Relaxed structures from a DFT study of these cases:
- the reaction Hf(OCH3)2* + F* + CH3OH(g) → Hf(OCH3)3* + HF(g) at a top Hf atom (originally bonded to already come out onto the surface, 6.3 Å from its site, and has 6 F) on fluorinated monoclinic HfO2(-111), with 18.3 F per nm²
- the reaction Hf(OCH3)3* + F* → Hf vacancy + HfF(OCH3)3(g) at a top Hf atom (originally bonded to already come out onto the surface, 6.3 Å from its site, and has 6 F) on fluorinated monoclinic HfO2(-111), with 18.3 F per nm²
- the reaction Hf* + 4 F* → Hf vacancy + HfF4(g) at a top Hf atom (originally bonded to already come out onto the surface, 6.3 Å from its site, and has 6 F) on fluorinated monoclinic HfO2(-111), with 18.3 F per nm²
- the reaction Hf* + 4 F* + 3 CH3OH(g) → Hf vacancy + HfF(OCH3)3(g) + 3 HF(g) at a top Hf atom (originally bonded to already come out onto the surface, 6.3 Å from its site, and has 6 F) on fluorinated monoclinic HfO2(-111), with 18.3 F per nm²
- the reaction Hf(OCH3)2* + F* + Si(CH3)3(OCH3)(g) → Hf(OCH3)3* + SiF(CH3)3(g) at a top Hf atom (originally bonded to already come out onto the surface, 6.3 Å from its site, and has 6 F) on fluorinated monoclinic HfO2(-111), with 18.3 F per nm²
- the reaction Hf* + 4 F* + 3 Si(CH3)3(OCH3)(g) → Hf vacancy + HfF(OCH3)3(g) + 3 SiF(CH3)3(g) at a top Hf atom (originally bonded to already come out onto the surface, 6.3 Å from its site, and has 6 F) on fluorinated monoclinic HfO2(-111), with 18.3 F per nm²
- a top Hf atom (originally bonded to already come out onto the surface, 6.3 Å from its site, and has 6 F) carrying 2 OCH3 (the surface has 2 F fewer) on fluorinated monoclinic HfO2(-111), with 18.3 F per nm²
- a top Hf atom (originally bonded to already come out onto the surface, 6.3 Å from its site, and has 6 F) carrying 3 OCH3 (the surface has 3 F fewer) on fluorinated monoclinic HfO2(-111), with 18.3 F per nm²

They can include metastable forms and reference structures, such as a clean host or a free molecule. Learned potentials proposed many of the starting structures, and made any amorphous part.

A slab (C3F45H9Hf36O51), relaxed in r2SCAN+rVV10 with the first 48 atoms held:
144
Lattice="11.8704 0 0 -4.9449 11.0328 0 0 0 30" pbc="T T F"
F 9.338 1.95 6.002
F 3.736 5.632 6
F -1.868 9.308 6
F 6.496 1.331 6.55
F 0.893 5.012 6.549
F 7.156 8.689 6.55
F 2.478 2.904 6.79
F 8.741 6.584 6.793
F 3.136 10.257 6.793
F -0.059 2.375 6.91
F 6.208 6.051 6.912
F 0.603 9.726 6.913
F 7.902 3.656 7.112
F 2.297 7.333 7.113
F -3.308 11.009 7.113
F 10.588 0.273 7.436
F 4.982 3.952 7.436
F -0.624 7.63 7.437
O 4.238 0.622 7.831
Hf 9.644 2.478 7.787
O -1.368 4.301 7.831
Hf 4.039 6.155 7.787
O 4.898 7.978 7.832
Hf -1.566 9.832 7.787
Hf 6.326 0.195 8.047
Hf 0.721 3.875 8.045
Hf 6.986 7.552 8.046
Hf 3.796 2.488 8.232
Hf -1.809 6.166 8.234
Hf 4.457 9.844 8.233
F 8.348 0.873 8.5
F 2.743 4.551 8.499
F -2.862 8.229 8.502
Hf 0.484 0.349 8.714
Hf 6.749 4.027 8.713
Hf 1.143 7.705 8.713
F 1.806 2.053 8.871
O 5.873 2.157 8.941
F 8.072 5.729 8.873
O 0.267 5.835 8.941
F 2.467 9.407 8.875
O 6.533 9.512 8.942
O -0.677 2.062 9.205
O 5.588 5.74 9.205
O -0.017 9.419 9.206
O 8.494 3.226 9.455
O 2.889 6.904 9.455
O -2.716 10.583 9.456
O 3.793 2.901 10.184
O -1.784 6.589 10.175
O 4.479 10.303 10.165
O 6.604 0.186 10.492
O 1.013 3.873 10.522
O 7.266 7.564 10.489
O 0.218 0.273 10.805
O 6.476 3.941 10.816
O 0.88 7.616 10.823
Hf 5.481 1.983 11.11
Hf -0.109 5.651 11.107
Hf 6.156 9.341 11.103
O 4.856 7.785 11.203
O 4.204 0.415 11.253
Hf -0.274 2.307 11.259
O -1.383 4.078 11.265
Hf 5.973 5.999 11.285
Hf 0.377 9.68 11.324
Hf 8.541 3.497 11.512
Hf 2.937 7.171 11.476
Hf -2.675 10.849 11.517
O 9.669 1.69 11.63
O 4.015 5.37 11.557
O -1.563 9.039 11.577
Hf 8.371 0.1 11.731
Hf -2.853 7.477 11.722
Hf 2.792 3.76 11.794
O 8.029 5.545 11.972
O 2.436 9.213 12.036
O 1.733 1.844 12.088
O 7.234 1.893 12.283
O -3.965 9.292 12.309
O 1.632 5.601 12.354
O 5.088 10.164 12.64
O 4.478 2.844 12.686
O -1.186 6.455 12.666
O 6.002 6.353 13.31
F -0.174 2.687 13.354
O 0.463 10.026 13.382
O 8.703 3.67 13.583
O 3.266 7.354 13.577
O -2.274 11.007 13.602
O -3.215 7.368 13.84
O 8.038 0.022 13.936
O 2.4 3.691 13.928
F 0.698 7.47 14.027
Hf 7.662 5.394 14.062
Hf 2.148 9.122 14.148
O 0.179 0.138 14.237
Hf 1.461 1.69 14.237
Hf 7.672 2.113 14.427
O 6.443 3.796 14.52
Hf 2.097 5.738 14.458
F 6.244 8.768 14.496
F 5.624 1.352 14.63
Hf -1.293 6.918 14.637
Hf -3.538 9.392 14.553
Hf 5.181 10.78 14.63
F 0.015 5.072 14.674
F 9.743 1.702 14.793
Hf 4.496 3.411 14.768
O 4.047 5.353 14.934
Hf 4.949 7.137 15.04
O -1.479 8.859 14.98
Hf -0.69 10.735 15.09
F 3.306 1.736 15.24
F 3.987 9.127 15.239
F 9.272 5.501 15.381
F 6.708 6.222 15.697
F 2.313 7.398 15.739
F 1.142 9.78 15.757
F -2.834 10.842 15.893
O 0.66 2.528 16.022
F 8.008 8.534 16.239
F 7.639 1.84 16.31
F 1.894 4.923 16.32
F 5.611 10.632 16.492
F 4.734 3.227 16.648
O -0.506 6.465 16.557
F 4.414 0.063 16.949
Hf -0.099 4.383 16.864
F 4.815 7.319 16.911
H 0.373 0.852 17.254
C 0.852 1.826 17.291
O 10.065 3.789 17.389
H 1.915 1.744 17.516
H -0.162 8.264 17.539
C -0.765 7.366 17.67
H -1.825 7.627 17.693
H 8.076 4.109 17.803
H 0.367 2.388 18.104
C 8.952 3.625 18.241
H 8.734 2.565 18.365
F 0.537 4.701 18.617
H -0.482 6.873 18.598
H 9.168 4.077 19.212

A slab (C3F45H9Hf36O51), relaxed in r2SCAN+rVV10 with the first 48 atoms held:
144
Lattice="11.8704 0 0 -4.9449 11.0328 0 0 0 30" pbc="T T F"
F 9.338 1.95 6.002
F 3.736 5.632 6
F -1.868 9.308 6
F 6.496 1.331 6.55
F 0.893 5.012 6.549
F 7.156 8.689 6.55
F 2.478 2.904 6.79
F 8.741 6.584 6.793
F 3.136 10.257 6.793
F -0.059 2.375 6.91
F 6.208 6.051 6.912
F 0.603 9.726 6.913
F 7.902 3.656 7.112
F 2.297 7.333 7.113
F -3.308 11.009 7.113
F 10.588 0.273 7.436
F 4.982 3.952 7.436
F -0.624 7.63 7.437
O 4.238 0.622 7.831
Hf 9.644 2.478 7.787
O -1.368 4.301 7.831
Hf 4.039 6.155 7.787
O 4.898 7.978 7.832
Hf -1.566 9.832 7.787
Hf 6.326 0.195 8.047
Hf 0.721 3.875 8.045
Hf 6.986 7.552 8.046
Hf 3.796 2.488 8.232
Hf -1.809 6.166 8.234
Hf 4.457 9.844 8.233
F 8.348 0.873 8.5
F 2.743 4.551 8.499
F -2.862 8.229 8.502
Hf 0.484 0.349 8.714
Hf 6.749 4.027 8.713
Hf 1.143 7.705 8.713
F 1.806 2.053 8.871
O 5.873 2.157 8.941
F 8.072 5.729 8.873
O 0.267 5.835 8.941
F 2.467 9.407 8.875
O 6.533 9.512 8.942
O -0.677 2.062 9.205
O 5.588 5.74 9.205
O -0.017 9.419 9.206
O 8.494 3.226 9.455
O 2.889 6.904 9.455
O -2.716 10.583 9.456
O 3.795 2.901 10.184
O -1.785 6.589 10.173
O 4.477 10.302 10.168
O 6.605 0.186 10.495
O 1.012 3.873 10.517
O 7.265 7.564 10.489
O 0.217 0.273 10.805
O 6.476 3.94 10.817
O 0.88 7.617 10.823
Hf 5.484 1.981 11.113
Hf -0.11 5.649 11.101
Hf 6.155 9.343 11.104
O 4.857 7.785 11.208
O 4.203 0.416 11.253
Hf -0.275 2.307 11.256
O -1.384 4.078 11.267
Hf 5.974 5.997 11.286
Hf 0.376 9.681 11.325
Hf 8.539 3.493 11.517
Hf 2.938 7.172 11.473
Hf -2.675 10.849 11.517
O 9.669 1.69 11.624
O 4.015 5.37 11.556
O -1.564 9.039 11.577
Hf 8.371 0.103 11.738
Hf -2.856 7.477 11.719
Hf 2.795 3.756 11.789
O 8.028 5.544 11.976
O 2.437 9.213 12.036
O 1.731 1.845 12.083
O 7.235 1.892 12.29
O 1.632 5.6 12.347
O -3.967 9.295 12.311
O 5.094 10.17 12.645
O 4.476 2.842 12.686
O -1.189 6.453 12.658
O 6.002 6.346 13.311
F -0.18 2.676 13.35
O 0.463 10.033 13.382
O 8.702 3.668 13.588
O 3.264 7.351 13.577
O -2.282 11.008 13.605
O -3.214 7.368 13.837
O 8.037 0.017 13.946
O 2.396 3.688 13.924
F 0.696 7.47 14.007
Hf 7.663 5.389 14.069
Hf 2.143 9.122 14.145
Hf 1.461 1.696 14.234
O 0.188 0.134 14.29
Hf 2.1 5.739 14.44
Hf 7.678 2.113 14.456
O 6.442 3.795 14.535
F 6.246 8.762 14.496
F 5.627 1.355 14.641
Hf -1.293 6.917 14.622
Hf -3.528 9.389 14.555
Hf 5.179 10.767 14.641
F 0.019 5.073 14.659
F 9.749 1.69 14.791
Hf 4.496 3.406 14.771
O 4.044 5.35 14.922
Hf 4.953 7.131 15.037
O -1.467 8.851 14.969
Hf -0.687 10.735 15.102
F 3.306 1.729 15.236
F 3.98 9.105 15.235
F 9.279 5.507 15.376
F 6.71 6.234 15.697
F 2.279 7.382 15.74
F 1.139 9.767 15.759
F -2.773 10.798 15.915
O 0.678 2.517 16.023
F 8.01 8.534 16.242
F 7.639 1.855 16.331
F 1.882 4.909 16.307
F 5.562 10.582 16.509
O -0.519 6.457 16.561
F 4.679 3.252 16.66
Hf -0.103 4.385 16.828
F 4.773 7.273 16.911
F 4.455 0.09 16.953
H 0.407 0.7 17.049
F 10.041 3.61 17.044
C 0.724 1.716 17.252
H -1.634 7.884 17.603
H 0.133 8.157 17.561
H 1.735 1.737 17.659
C -0.654 7.407 17.651
H 0.016 2.126 17.979
O 0.49 4.537 18.604
H -0.556 6.877 18.596
H 2.468 5.024 18.935
C 1.545 4.847 19.491
H 1.291 5.743 20.062
H 1.689 4.017 20.184
